Relaxed crystal structures

Na4CoO3 (Cc), relaxed in PBE:
{"group": "Cc", "cell": {"a": 11.087, "b": 5.766, "c": 8.255, "beta": 114.41}, "sites": [["Na", "4a", 0, 0.1551, 0], ["Na", "4a", 0.1027, 0.2954, 0.7266], ["Na", "4a", 0.1904, 0.1786, 0.4163], ["Na", "4a", 0.4044, 0.1608, 0.8235], ["Co", "4a", 0.2747, 0.3392, 0.1249], ["O", "4a", 0.107, 0.4925, 0.9849], ["O", "4a", 0.2227, 0.0496, 0.1665], ["O", "4a", 0.4297, 0.4919, 0.2016]]}

Na2CoO3 (Cmc21), relaxed in PBE:
{"group": "Cmc2_1", "cell": {"a": 10.881, "b": 6.247, "c": 5.14}, "sites": [["Na", "8b", 0.1626, 0.3276, 0.02], ["Co", "4a", 0, 0.166, 0.5522], ["O", "8b", 0.1382, 0.3033, 0.4859], ["O", "4a", 0, 0.0958, 0.8958]]}

Na3RuO4 (P2/c), relaxed in PBE:
{"group": "P2/c", "cell": {"a": 5.768, "b": 6.528, "c": 5.472, "beta": 110.03}, "sites": [["Ru", "2e", 0, 0.1301, 0.25], ["Na", "2e", 0, 0.6216, 0.25], ["Na", "2f", 0.5, 0.8794, 0.25], ["Na", "2f", 0.5, 0.3774, 0.25], ["O", "4g", 0.1917, 0.0977, 0.0089], ["O", "4g", 0.2228, 0.3311, 0.4558]]}

NaFeO2 (I-42d), relaxed in PBE:
{"group": "I-42d", "cell": {"a": 5.058, "c": 8.558}, "sites": [["Fe", "4a", 0, 0, 0], ["Na", "4b", 0, 0, 0.5], ["O", "8d", 0.1704, 0.25, 0.125]]}
